Relaxed surfaces of SnPa2O6 (C2/c)

Miller indices refer to the conventional cell with roughly a = 17.4 Å, b = 5.4 Å, c = 5.7 Å, beta = 91.0°. A slab's termination, or an adsorbate's site, needn't be the most stable one. Unless it was free, the lattice is the bulk crystal's, which may come from another functional.

A (100) slab (24 O, 8 Pa and 4 Sn atoms), relaxed in r2SCAN:
36
Lattice="5.3546 0 0 0 5.6626 0 0 0 33.3246" pbc="T T F"
Sn 3.887 4.45 8.386
O 5.307 0.136 9.34
O 5.186 3.115 9.394
O 2.643 2.939 9.894
O 2.737 5.646 9.857
Pa 4.15 1.491 10.62
Pa 1.177 4.307 10.666
O 0.294 2.602 11.868
O 5.077 5.466 11.889
O 2.92 1.238 12.567
O 2.421 4.071 12.612
Pa 1.454 2.448 13.826
Pa 3.899 5.288 13.818
O 0.045 1.002 14.432
O 5.301 3.829 14.416
O 2.704 0.968 15.27
O 2.645 3.796 15.283
Sn 3.847 2.442 16.661
Sn 1.508 5.259 16.663
O 2.709 3.905 18.041
O 2.65 1.07 18.054
O 5.31 1.036 18.893
O 0.054 3.872 18.909
Pa 1.456 2.413 19.506
Pa 3.901 5.253 19.499
O 2.933 3.63 20.712
O 2.435 0.801 20.757
O 0.278 2.235 21.436
O 5.061 5.1 21.457
Pa 1.204 0.548 22.705
Pa 4.177 3.394 22.659
O 2.712 4.762 23.431
O 2.617 2.055 23.468
O 0.169 4.586 23.931
O 0.047 1.903 23.985
Sn 1.468 3.251 24.939
